Relaxed structures: Pnma PdSi(111) on Fm-3m Cu(110)

2 cells of PdSi(111) on 10 of Cu(110), with [01-1] along [001]; the film is strained by +1.8% and −0.8% in the plane and −0.3% along its normal. The learned potential PET-MAD placed the film on the substrate, for up to three pairs of terminations. DFT then relaxed up to 6 Å on each side of the interface, with the rest of the substrate held and the rest of the film rigid, and the same atoms of each slab alone.

The interface (100 Cu, 40 Pd and 40 Si atoms), relaxed in r2SCAN+rVV10:
180
Lattice="0 7.1388 0 -12.6197 -3.5694 0 0 0 38.4" pbc="T T F"
Cu -11.354 -1.787 7.061
Cu -8.83 -1.787 7.061
Cu -11.354 1.783 7.061
Cu -8.83 1.783 7.061
Cu -6.306 1.783 7.061
Cu -3.782 1.783 7.061
Cu -1.258 1.783 7.061
Cu -6.306 5.352 7.061
Cu -3.782 5.352 7.061
Cu -1.258 5.352 7.061
Cu -12.616 -0.002 8.196
Cu -10.092 -0.002 8.196
Cu -7.568 -0.002 8.196
Cu -5.044 -0.002 8.196
Cu -2.52 -0.002 8.196
Cu -12.616 3.568 8.196
Cu -10.092 3.568 8.196
Cu -7.568 3.568 8.196
Cu -5.044 3.568 8.196
Cu -2.52 3.568 8.196
Cu -11.353 -1.784 9.493
Cu -8.829 -1.784 9.493
Cu -11.353 1.785 9.493
Cu -8.829 1.785 9.493
Cu -6.305 1.785 9.493
Cu -3.781 1.785 9.493
Cu -1.257 1.785 9.493
Cu -6.305 5.354 9.493
Cu -3.781 5.354 9.493
Cu -1.257 5.354 9.493
Cu -12.618 -3.569 10.728
Cu -12.618 0 10.728
Cu -10.094 0 10.728
Cu -7.57 0 10.728
Cu -5.046 0 10.728
Cu -2.523 0 10.728
Cu -10.094 3.569 10.728
Cu -7.57 3.569 10.728
Cu -5.046 3.569 10.728
Cu -2.523 3.569 10.728
Cu -11.358 -1.785 11.967
Cu -8.834 -1.785 11.967
Cu -6.31 -1.785 11.967
Cu -11.358 1.785 11.967
Cu -8.834 1.785 11.967
Cu -6.31 1.785 11.967
Cu -3.786 1.785 11.967
Cu -1.262 1.785 11.967
Cu -3.786 5.354 11.967
Cu -1.262 5.354 11.967
Cu -12.609 0 13.246
Cu -10.095 -0.001 13.236
Cu -7.582 -0.007 13.232
Cu -5.038 0.007 13.222
Cu -2.515 0.003 13.21
Cu -12.613 3.565 13.239
Cu -10.097 3.569 13.245
Cu -7.577 3.574 13.223
Cu -5.053 3.561 13.215
Cu -2.515 3.562 13.225
Cu -3.775 5.341 14.439
Cu -11.341 -1.788 14.504
Cu -8.839 -1.784 14.526
Cu -6.304 -1.768 14.47
Cu -11.36 1.788 14.515
Cu -8.834 1.788 14.489
Cu -6.321 1.77 14.473
Cu -3.781 1.792 14.491
Cu -1.244 1.789 14.485
Cu -1.253 5.342 14.495
Cu -5.021 -0.002 15.728
Cu -2.516 0.014 15.676
Cu -7.559 3.597 15.71
Cu -5.04 3.566 15.696
Cu -12.606 -0.021 15.785
Cu -10.086 0.015 15.752
Cu -7.59 -0.018 15.768
Cu 0 0.024 15.76
Cu -2.502 3.537 15.753
Cu -10.079 3.56 15.79
Cu -6.258 1.769 16.938
Cu -3.728 5.326 16.881
Cu -11.337 -1.826 17.025
Cu -6.327 -1.787 16.973
Cu -11.401 1.836 17.032
Cu -8.749 1.822 16.986
Cu -1.259 1.766 17.034
Cu -1.21 5.358 16.994
Cu -8.858 -1.811 17.144
Cu -3.785 1.787 17.061
Cu -2.546 -0.057 18.079
Cu -4.966 -0.215 18.23
Cu -10.04 0.187 18.17
Cu -7.495 3.549 18.228
Cu -2.427 3.645 18.231
Cu -4.919 3.667 18.16
Cu -12.554 -0.125 18.343
Cu -7.604 0.004 18.325
Cu -12.615 -3.512 18.423
Cu -10.034 3.392 18.398
Si -10.874 -1.651 19.347
Si -6.487 -1.698 19.449
Pd -6.002 1.693 19.503
Si -11.59 1.603 19.563
Si -8.441 1.947 19.71
Si -1.74 0.035 20.105
Pd -3.255 2.105 20.159
Pd -8.72 -2.36 20.307
Si -1.186 3.556 20.312
Pd -3.21 5.116 20.445
Si -5.237 3.717 20.458
Si -4.555 0.043 20.611
Pd -9.883 0.241 20.689
Pd -11.298 3.652 20.803
Pd -7.059 -0.014 21.379
Pd -0.742 5.67 21.663
Pd -1.012 1.518 21.842
Pd -7.19 2.97 21.772
Si -9.492 3.498 22.436
Si -3.385 1.573 22.542
Pd -10.905 -1.479 22.805
Si -0.288 3.578 22.845
Pd -4.609 3.737 22.786
Si -6.786 5.178 22.774
Si -8.921 -0.153 22.929
Si -2.671 5.156 22.947
Pd -4.762 -0.515 23.038
Pd -10.969 1.463 23.088
Si -5.994 1.571 23.252
Si -12.208 3.595 23.254
Pd -2.116 0.122 24.097
Pd -8.428 1.952 24.12
Pd -2.282 3.052 24.311
Pd -8.622 -2.279 24.39
Si -11.073 -2.058 25.156
Si -4.764 3.296 25.156
Pd -6.009 -1.695 25.361
Pd -12.319 0.09 25.361
Si -4.039 -0.292 25.544
Si -8.106 -0.164 25.5
Si -10.348 1.492 25.544
Si -1.796 5.19 25.5
Pd -6.135 1.239 25.683
Pd -12.445 3.024 25.683
Si -1.07 1.601 25.887
Si -7.38 3.386 25.887
Pd -3.521 1.83 26.686
Pd -9.831 3.615 26.686
Pd -10.01 -0.609 26.925
Pd -3.7 4.745 26.925
Si -12.498 -0.41 27.745
Si -6.188 4.944 27.745
Pd -7.407 -0.039 27.93
Pd -1.097 5.315 27.93
Si -3.177 -0.286 28.104
Si -9.486 1.498 28.104
Si -5.439 1.349 28.193
Si -11.749 3.134 28.193
Pd -1.217 1.093 28.276
Pd -7.527 2.878 28.276
Si -8.76 -2.075 28.478
Si -2.45 3.279 28.478
Pd -11.185 -1.858 29.157
Pd -4.875 3.496 29.157
Pd -5.099 -0.738 29.486
Pd -11.409 1.047 29.486
Si -7.573 -0.617 30.404
Si -1.263 4.737 30.404
Pd -2.517 -0.303 30.503
Pd -8.826 1.482 30.503
Si -4.67 1.388 30.703
Pd -2.593 2.621 30.732
Si -10.98 3.173 30.703
Pd -8.903 4.406 30.732
Si -0.457 0.868 30.845
Si -6.766 2.653 30.845
Si -10.115 -0.563 31.069
Si -3.805 4.791 31.069
Pd -12.487 -0.524 31.45
Pd -6.177 4.83 31.45

The strained slab of Pnma PdSi(111) alone (40 Pd and 40 Si atoms), relaxed in r2SCAN+rVV10:
80
Lattice="0 7.1388 0 -12.6197 -3.5694 0 0 0 25.6" pbc="T T F"
Pd -6.029 1.784 6.852
Si -12.155 3.603 7.092
Si -1.98 0.095 7.153
Pd -11.161 1.395 7.43
Si -8.525 1.565 7.356
Si -5.218 3.916 7.399
Si -11.579 -1.216 7.513
Pd -9.572 3.712 7.505
Si -7.395 5 7.507
Pd -3.171 2.266 7.558
Si -1.104 3.668 7.644
Pd -9.313 -0.655 7.718
Si -4.544 0.13 7.77
Pd -3.226 5.178 7.773
Pd -6.928 0.111 8.787
Pd -0.745 5.745 8.905
Pd -0.864 1.453 9.082
Pd -7.234 3.019 9.081
Si -3.308 1.564 9.807
Si -9.643 3.342 9.806
Pd -10.84 -1.59 10.031
Pd -4.575 3.711 9.994
Si -0.31 3.577 10.139
Si -6.644 5.186 10.082
Si -8.89 -0.22 10.157
Si -2.643 5.141 10.213
Pd -4.659 -0.496 10.311
Pd -10.939 1.316 10.386
Si -5.898 1.631 10.529
Si -12.166 3.492 10.545
Pd -2.066 0.117 11.371
Pd -8.386 1.876 11.386
Pd -8.562 -2.324 11.614
Pd -2.249 3.028 11.614
Si -11.027 -2.102 12.422
Si -4.717 3.252 12.422
Pd -12.273 0.046 12.628
Pd -5.963 5.4 12.628
Si -3.992 -0.336 12.811
Si -8.06 -0.208 12.767
Si -10.302 1.448 12.811
Si -1.75 5.146 12.767
Pd -6.089 1.196 12.949
Pd -12.399 2.98 12.949
Si -1.024 1.558 13.154
Si -7.333 3.342 13.154
Pd -3.474 1.786 13.953
Pd -9.784 3.571 13.953
Pd -9.964 -0.653 14.191
Pd -3.654 4.701 14.191
Si -12.452 -0.454 15.012
Si -6.142 4.9 15.012
Pd -7.361 -0.083 15.196
Pd -1.051 5.271 15.196
Si -3.13 -0.33 15.371
Si -9.44 1.454 15.371
Pd -1.171 1.049 15.542
Si -5.393 1.305 15.459
Pd -7.48 2.834 15.542
Si -11.703 3.09 15.459
Si -8.714 -2.119 15.745
Si -2.404 3.235 15.745
Pd -11.138 -1.902 16.423
Pd -4.828 3.452 16.423
Pd -5.052 -0.781 16.752
Pd -11.362 1.003 16.752
Si -7.527 -0.661 17.671
Si -1.217 4.693 17.671
Pd -2.47 -0.347 17.77
Pd -8.78 1.438 17.77
Si -4.624 1.344 17.97
Pd -2.547 2.577 17.998
Si -10.934 3.129 17.97
Pd -8.857 4.362 17.998
Si -0.41 0.824 18.112
Si -6.72 2.609 18.112
Si -10.069 -0.607 18.335
Si -3.759 4.747 18.335
Pd -12.441 -0.568 18.716
Pd -6.131 4.786 18.716

The interface (100 Cu, 40 Pd and 40 Si atoms), relaxed in r2SCAN+rVV10:
180
Lattice="0 7.1388 0 -12.6197 -3.5694 0 0 0 38.4" pbc="T T F"
Cu -11.354 -1.787 6.921
Cu -8.83 -1.787 6.921
Cu -11.354 1.783 6.921
Cu -8.83 1.783 6.921
Cu -6.306 1.783 6.921
Cu -3.782 1.783 6.921
Cu -1.258 1.783 6.921
Cu -6.306 5.352 6.921
Cu -3.782 5.352 6.921
Cu -1.258 5.352 6.921
Cu -12.616 -0.002 8.056
Cu -10.092 -0.002 8.056
Cu -7.568 -0.002 8.056
Cu -5.044 -0.002 8.056
Cu -2.52 -0.002 8.056
Cu -12.616 3.568 8.056
Cu -10.092 3.568 8.056
Cu -7.568 3.568 8.056
Cu -5.044 3.568 8.056
Cu -2.52 3.568 8.056
Cu -11.353 -1.784 9.354
Cu -8.829 -1.784 9.354
Cu -11.353 1.785 9.354
Cu -8.829 1.785 9.354
Cu -6.305 1.785 9.354
Cu -3.781 1.785 9.354
Cu -1.257 1.785 9.354
Cu -6.305 5.354 9.354
Cu -3.781 5.354 9.354
Cu -1.257 5.354 9.354
Cu -12.618 -3.569 10.589
Cu -12.618 0 10.589
Cu -10.094 0 10.589
Cu -7.57 0 10.589
Cu -5.046 0 10.589
Cu -2.523 0 10.589
Cu -10.094 3.569 10.589
Cu -7.57 3.569 10.589
Cu -5.046 3.569 10.589
Cu -2.523 3.569 10.589
Cu -11.358 -1.785 11.827
Cu -8.834 -1.785 11.827
Cu -6.31 -1.785 11.827
Cu -11.358 1.785 11.827
Cu -8.834 1.785 11.827
Cu -6.31 1.785 11.827
Cu -3.786 1.785 11.827
Cu -1.262 1.785 11.827
Cu -3.786 5.354 11.827
Cu -1.262 5.354 11.827
Cu -7.572 3.581 13.047
Cu -10.107 0.001 13.081
Cu -7.573 -0.006 13.079
Cu -5.039 -0.006 13.112
Cu -2.525 -0.001 13.088
Cu -0.004 0.004 13.106
Cu -10.106 3.575 13.092
Cu -5.048 3.579 13.123
Cu -2.523 3.573 13.07
Cu -0.009 3.571 13.111
Cu -8.853 -1.77 14.327
Cu -8.832 1.785 14.303
Cu -6.305 1.781 14.327
Cu -3.801 1.794 14.349
Cu -11.383 -1.774 14.369
Cu -6.302 -1.767 14.373
Cu -11.371 1.785 14.358
Cu -1.261 1.786 14.368
Cu -3.794 5.343 14.384
Cu -1.25 5.356 14.353
Cu -7.575 3.604 15.476
Cu -2.539 3.568 15.531
Cu -12.614 -3.556 15.649
Cu -10.124 0.001 15.576
Cu -7.577 -0.02 15.579
Cu -2.535 -0.007 15.566
Cu -10.109 3.596 15.595
Cu -5.032 -0.02 15.655
Cu -5.086 3.61 15.707
Cu -0.003 3.566 15.689
Cu -8.862 1.802 16.741
Cu -8.851 -1.763 16.842
Cu -6.332 1.742 16.803
Cu -3.847 1.772 16.834
Cu -11.353 -1.827 16.948
Cu -1.206 1.736 16.918
Cu -11.375 1.844 16.878
Cu -1.262 5.396 16.875
Cu -6.248 -1.663 17.022
Cu -3.821 5.358 16.99
Cu -7.483 3.598 17.797
Cu -2.494 3.503 17.871
Cu -10.197 0.064 18.011
Cu -7.762 0.09 18.019
Cu -2.563 0.056 17.979
Cu -9.96 3.501 18.111
Cu -5.086 3.355 18.334
Cu -0.087 3.623 18.257
Cu -12.521 3.531 18.369
Cu -5.22 0.283 18.455
Si -1.406 5.44 19.297
Si -1.756 1.735 19.463
Si -5.13 5.337 19.628
Pd -9.264 -1.58 19.897
Si -8.177 3.33 19.85
Si -11.283 -0.246 20.032
Si -7.132 -0.3 20.122
Si -4.433 1.839 20.167
Si -10.832 3.504 20.232
Pd -3.169 3.958 20.166
Pd -3.278 -0.298 20.336
Pd -9.433 1.33 20.271
Pd -0.546 0.051 21.011
Pd -6.802 1.862 21.238
Pd -0.696 2.987 21.328
Pd -7.012 4.768 21.466
Si -9.526 -2.129 22.22
Si -3.147 3.226 22.355
Pd -10.775 0.047 22.471
Si -0.276 5.135 22.455
Pd -4.415 5.364 22.478
Si -2.401 -0.364 22.615
Si -6.465 -0.252 22.603
Si -8.793 1.441 22.646
Pd -4.489 1.143 22.723
Pd -10.894 2.957 22.724
Si -12.148 -2.05 22.886
Si -5.725 3.304 22.968
Pd -1.917 1.778 23.814
Pd -8.259 3.559 23.783
Pd -8.436 -0.662 24.033
Pd -2.114 4.705 24.093
Si -10.896 -0.421 24.849
Si -4.586 4.933 24.849
Pd -5.831 -0.059 25.054
Pd -12.141 1.726 25.054
Si -1.619 -0.312 25.193
Si -3.861 1.344 25.237
Si -7.929 1.473 25.193
Si -10.171 3.129 25.237
Pd -12.268 -2.478 25.376
Pd -5.958 2.876 25.376
Si -0.892 3.238 25.581
Si -7.202 5.022 25.581
Pd -9.646 -1.881 26.386
Pd -3.337 3.473 26.386
Pd -3.535 -0.76 26.645
Pd -9.845 1.025 26.645
Si -6.014 -0.55 27.446
Si -12.324 1.235 27.446
Pd -0.929 -0.159 27.676
Pd -7.239 1.625 27.676
Si -2.986 1.372 27.757
Si -9.296 3.157 27.757
Si -11.565 -2.336 27.874
Si -5.255 3.019 27.874
Pd -1.028 2.764 27.969
Pd -7.338 4.549 27.969
Si -8.596 -0.426 28.164
Si -2.286 4.928 28.164
Pd -11.041 -0.221 28.968
Pd -4.731 5.133 28.968
Pd -4.886 0.868 29.103
Pd -11.196 2.653 29.103
Si -7.428 1.095 30.141
Si -1.118 6.449 30.141
Pd -2.376 1.453 30.154
Pd -8.685 3.238 30.154
Si -10.656 -2.378 30.339
Si -4.346 2.976 30.339
Pd -8.703 -1.015 30.448
Pd -2.393 4.339 30.448
Si -0.391 2.809 30.521
Si -6.701 4.594 30.521
Si -3.634 -0.588 30.798
Si -9.943 1.196 30.798
Pd -5.969 -0.473 31.264
Pd -12.279 1.312 31.264
Pd -12.55 -2.813 31.584
Pd -6.24 2.541 31.584

The strained slab of Pnma PdSi(111) alone (40 Pd and 40 Si atoms), relaxed in r2SCAN+rVV10:
80
Lattice="0 7.1388 0 -12.6197 -3.5694 0 0 0 25.6" pbc="T T F"
Si -2.034 1.792 6.858
Si -8.343 3.577 6.858
Si -11.419 0.208 7.034
Si -5.109 5.562 7.034
Pd -9.454 -1.364 7.143
Si -7.259 -0.263 7.064
Pd -3.144 3.99 7.143
Si -0.949 5.091 7.064
Pd -3.135 -0.305 7.366
Pd -9.444 1.48 7.366
Si -4.484 1.815 7.378
Si -10.794 3.6 7.378
Pd -0.492 0.122 8.198
Pd -6.802 1.907 8.198
Pd -0.753 3.018 8.608
Pd -7.063 4.802 8.608
Si -9.506 -2.131 9.366
Si -3.196 3.223 9.366
Si -6.518 -0.175 9.624
Pd -10.726 0.056 9.585
Si -0.208 5.179 9.624
Pd -4.417 5.41 9.585
Si -2.428 -0.315 9.699
Si -8.738 1.469 9.699
Pd -4.535 1.181 9.91
Pd -10.845 2.966 9.91
Si -12.082 -2.028 10.034
Si -5.773 3.326 10.034
Pd -1.933 1.784 10.934
Pd -8.243 3.568 10.934
Pd -8.423 -0.649 11.147
Pd -2.114 4.705 11.147
Si -10.891 -0.425 11.96
Si -4.581 4.929 11.96
Pd -5.827 -0.063 12.165
Pd -12.136 1.722 12.165
Si -1.614 -0.316 12.304
Si -3.856 1.34 12.348
Si -7.924 1.469 12.304
Si -10.166 3.124 12.348
Pd -12.263 -2.482 12.486
Pd -5.953 2.872 12.486
Si -0.888 3.234 12.691
Si -7.197 5.018 12.691
Pd -9.642 -1.885 13.497
Pd -3.332 3.469 13.497
Pd -3.53 -0.764 13.756
Pd -9.84 1.021 13.756
Si -6.009 -0.554 14.556
Si -12.319 1.23 14.556
Pd -0.924 -0.164 14.786
Pd -7.234 1.621 14.786
Si -2.982 1.368 14.868
Si -9.292 3.153 14.868
Si -11.56 -2.34 14.984
Si -5.25 3.014 14.984
Pd -1.023 2.76 15.079
Pd -7.333 4.544 15.079
Si -8.591 -0.43 15.275
Si -2.281 4.924 15.275
Pd -11.037 -0.225 16.078
Pd -4.727 5.129 16.078
Pd -4.881 0.864 16.214
Pd -11.191 2.649 16.214
Si -7.423 1.091 17.251
Pd -2.371 1.449 17.264
Pd -8.681 3.233 17.264
Si -1.113 6.445 17.251
Si -10.652 -2.382 17.45
Si -4.342 2.972 17.45
Pd -8.698 -1.019 17.558
Si -0.386 2.805 17.631
Pd -2.388 4.335 17.558
Si -6.696 4.59 17.631
Si -3.629 -0.593 17.909
Si -9.939 1.192 17.909
Pd -5.964 -0.477 18.375
Pd -12.274 1.308 18.375
Pd -12.545 -2.817 18.695
Pd -6.235 2.537 18.695

The interface (100 Cu, 40 Pd and 40 Si atoms), relaxed in r2SCAN+rVV10:
180
Lattice="0 7.1388 0 -12.6197 -3.5694 0 0 0 38.4" pbc="T T F"
Cu -11.354 -1.787 7.121
Cu -8.83 -1.787 7.121
Cu -11.354 1.783 7.121
Cu -8.83 1.783 7.121
Cu -6.306 1.783 7.121
Cu -3.782 1.783 7.121
Cu -1.258 1.783 7.121
Cu -6.306 5.352 7.121
Cu -3.782 5.352 7.121
Cu -1.258 5.352 7.121
Cu -12.616 -0.002 8.256
Cu -10.092 -0.002 8.256
Cu -7.568 -0.002 8.256
Cu -5.044 -0.002 8.256
Cu -2.52 -0.002 8.256
Cu -12.616 3.568 8.256
Cu -10.092 3.568 8.256
Cu -7.568 3.568 8.256
Cu -5.044 3.568 8.256
Cu -2.52 3.568 8.256
Cu -11.353 -1.784 9.553
Cu -8.829 -1.784 9.553
Cu -11.353 1.785 9.553
Cu -8.829 1.785 9.553
Cu -6.305 1.785 9.553
Cu -3.781 1.785 9.553
Cu -1.257 1.785 9.553
Cu -6.305 5.354 9.553
Cu -3.781 5.354 9.553
Cu -1.257 5.354 9.553
Cu -12.618 -3.569 10.788
Cu -12.618 0 10.788
Cu -10.094 0 10.788
Cu -7.57 0 10.788
Cu -5.046 0 10.788
Cu -2.523 0 10.788
Cu -10.094 3.569 10.788
Cu -7.57 3.569 10.788
Cu -5.046 3.569 10.788
Cu -2.523 3.569 10.788
Cu -11.358 -1.785 12.027
Cu -8.834 -1.785 12.027
Cu -6.31 -1.785 12.027
Cu -11.358 1.785 12.027
Cu -8.834 1.785 12.027
Cu -6.31 1.785 12.027
Cu -3.786 1.785 12.027
Cu -1.262 1.785 12.027
Cu -3.786 5.354 12.027
Cu -1.262 5.354 12.027
Cu -7.572 -0.005 13.247
Cu -12.618 0.015 13.315
Cu -10.104 -0.005 13.286
Cu -5.045 -0.015 13.294
Cu -2.515 0.008 13.304
Cu -0.005 0.005 13.31
Cu -10.117 3.561 13.295
Cu -7.573 3.567 13.276
Cu -5.032 3.579 13.305
Cu -2.52 3.579 13.281
Cu -8.857 -1.824 14.515
Cu -8.856 1.784 14.516
Cu -6.291 1.79 14.501
Cu -3.785 1.78 14.538
Cu -6.306 5.32 14.549
Cu -11.377 -1.785 14.562
Cu -11.368 1.794 14.589
Cu -1.254 1.81 14.573
Cu -3.775 5.385 14.575
Cu -1.252 5.388 14.571
Cu -7.594 -0.043 15.646
Cu -2.517 3.618 15.749
Cu -10.121 -0.037 15.791
Cu -5.097 -0.038 15.822
Cu -7.563 3.525 15.766
Cu -10.115 3.574 15.844
Cu -12.6 0.042 15.886
Cu -2.509 0.043 15.85
Cu -0.004 0.035 15.862
Cu -4.997 3.614 15.868
Cu -6.286 1.773 16.936
Cu -8.787 -1.89 17.018
Cu -8.894 1.72 16.98
Cu -3.835 1.783 17.007
Cu -11.364 -1.772 17.118
Cu -1.261 1.899 17.109
Cu -1.264 5.372 17.088
Cu -11.333 1.88 17.158
Cu -6.295 5.194 17.158
Cu -3.818 5.514 17.154
Cu -7.424 -0.019 17.946
Cu -2.814 3.65 18.112
Cu -9.912 -0.138 18.252
Cu -7.642 3.204 18.263
Cu -5.079 0.083 18.386
Cu -0.064 0.108 18.386
Cu -2.602 0.261 18.426
Cu -12.332 0.16 18.466
Cu -5.209 3.353 18.498
Cu -10.129 3.656 18.464
Pd -7.997 -1.898 19.573
Pd -1.462 2.443 19.735
Pd -1.636 5.388 19.651
Pd -8.199 0.986 19.965
Si -3.979 -0.884 20.223
Si -10.54 0.623 20.303
Si -3.642 2.995 20.281
Si -1.131 0.373 20.645
Pd -5.431 1.484 20.65
Pd -11.649 2.75 20.644
Si -7.437 3.061 20.645
Si -9.734 4.25 20.798
Pd -11.693 -1.534 20.892
Si -6.698 -0.58 21.05
Pd -5.526 4.415 21.022
Si -0.334 4.15 21.132
Pd -9.237 -0.699 21.987
Pd -2.924 4.661 21.993
Pd -3.075 0.455 22.168
Pd -9.391 2.24 22.211
Si -5.488 0.721 22.954
Si -11.844 2.415 23.01
Pd -0.484 0.979 23.167
Pd -6.771 2.857 23.188
Si -2.588 2.56 23.292
Si -8.87 4.354 23.335
Si -11.166 -1.139 23.356
Si -4.805 4.256 23.41
Pd -6.883 -1.359 23.481
Pd -0.615 3.94 23.544
Si -8.136 0.773 23.714
Si -1.853 6.125 23.721
Pd -10.606 0.993 24.531
Pd -4.31 -0.756 24.554
Pd -4.507 2.146 24.799
Pd -10.817 3.93 24.799
Si -0.64 0.598 25.605
Si -6.95 2.382 25.605
Pd -1.886 2.745 25.81
Pd -8.196 4.53 25.81
Si -10.293 -1.078 25.949
Si -3.983 4.276 25.949
Si -6.225 -1.207 25.993
Si -12.535 0.578 25.993
Pd -8.322 0.325 26.131
Pd -2.012 5.679 26.131
Si -3.257 0.687 26.336
Si -9.566 2.472 26.336
Pd -5.715 0.913 27.146
Pd -12.025 2.697 27.146
Pd -12.199 -1.535 27.369
Pd -5.889 3.819 27.369
Si -2.05 2.25 28.22
Si -8.36 4.035 28.22
Pd -9.568 -0.96 28.33
Pd -3.258 4.394 28.33
Si -5.408 -1.213 28.576
Si -11.718 0.572 28.576
Pd -3.408 0.165 28.697
Si -7.608 0.407 28.68
Pd -9.718 1.95 28.697
Si -1.298 5.761 28.68
Si -10.931 -2.988 28.921
Si -4.621 2.366 28.921
Pd -0.776 0.803 29.638
Pd -7.086 2.588 29.638
Pd -7.34 -1.677 30.101
Pd -1.03 3.676 30.101
Si -9.685 -1.551 30.811
Si -3.375 3.804 30.811
Pd -4.683 -1.234 30.907
Pd -10.993 0.551 30.907
Si -2.671 0.014 31.194
Si -6.855 0.507 31.199
Pd -4.676 1.655 31.167
Si -8.981 1.799 31.194
Pd -10.986 3.439 31.167
Si -0.545 5.861 31.199
Si -12.141 -1.516 31.387
Si -5.832 3.838 31.387

The strained slab of Pnma PdSi(111) alone (40 Pd and 40 Si atoms), relaxed in r2SCAN+rVV10:
80
Lattice="0 7.1388 0 -12.6197 -3.5694 0 0 0 25.6" pbc="T T F"
Pd -1.56 3.091 6.917
Pd -7.87 4.876 6.917
Pd -8.158 0.683 7.214
Pd -1.848 6.037 7.214
Si -4.198 -0.953 7.643
Si -10.508 0.832 7.643
Si -1.106 0.992 7.874
Si -7.416 2.777 7.874
Pd -5.437 1.256 8.044
Pd -11.746 3.04 8.044
Si -9.79 -2.739 8.079
Si -3.48 2.615 8.079
Pd -11.75 -1.232 8.294
Si -6.688 -0.844 8.341
Pd -5.441 4.122 8.295
Si -0.378 4.51 8.341
Pd -9.248 -0.659 9.351
Pd -2.938 4.695 9.351
Pd -3.088 0.469 9.48
Pd -9.398 2.253 9.48
Si -5.523 0.672 10.329
Si -11.833 2.457 10.329
Pd -0.497 1.026 10.493
Pd -6.807 2.811 10.493
Si -2.572 2.569 10.626
Si -8.882 4.354 10.626
Si -11.171 -1.111 10.703
Si -4.861 4.244 10.703
Pd -6.901 -1.382 10.808
Pd -0.591 3.972 10.808
Si -8.139 0.785 11.033
Si -1.829 6.139 11.033
Pd -4.304 -0.768 11.864
Pd -10.614 1.016 11.864
Pd -4.505 2.148 12.117
Pd -10.815 3.933 12.117
Si -0.639 0.6 12.922
Si -6.949 2.385 12.922
Pd -1.884 2.747 13.127
Pd -8.194 4.532 13.127
Si -6.224 -1.204 13.31
Si -10.291 -1.075 13.266
Si -12.533 0.581 13.31
Si -3.981 4.279 13.266
Pd -8.32 0.328 13.449
Pd -2.01 5.682 13.449
Si -3.255 0.69 13.653
Si -9.565 2.474 13.653
Pd -5.713 0.915 14.463
Pd -12.023 2.7 14.463
Pd -12.197 -1.532 14.686
Pd -5.887 3.822 14.686
Si -2.048 2.253 15.538
Si -8.358 4.038 15.538
Pd -9.566 -0.957 15.647
Pd -3.257 4.397 15.647
Si -5.406 -1.21 15.894
Si -11.716 0.575 15.894
Pd -3.406 0.168 16.014
Si -7.606 0.41 15.997
Pd -9.716 1.953 16.014
Si -1.296 5.764 15.997
Si -10.929 -2.986 16.238
Si -4.619 2.369 16.238
Pd -0.774 0.806 16.955
Pd -7.084 2.591 16.955
Pd -7.338 -1.675 17.418
Pd -1.028 3.679 17.418
Si -9.683 -1.548 18.128
Si -3.373 3.806 18.128
Pd -4.681 -1.231 18.225
Pd -10.991 0.554 18.225
Si -2.67 0.017 18.512
Si -6.853 0.509 18.516
Pd -4.675 1.657 18.484
Si -8.979 1.801 18.512
Pd -10.985 3.442 18.484
Si -0.543 5.863 18.516
Si -12.139 -1.513 18.704
Si -5.83 3.841 18.704
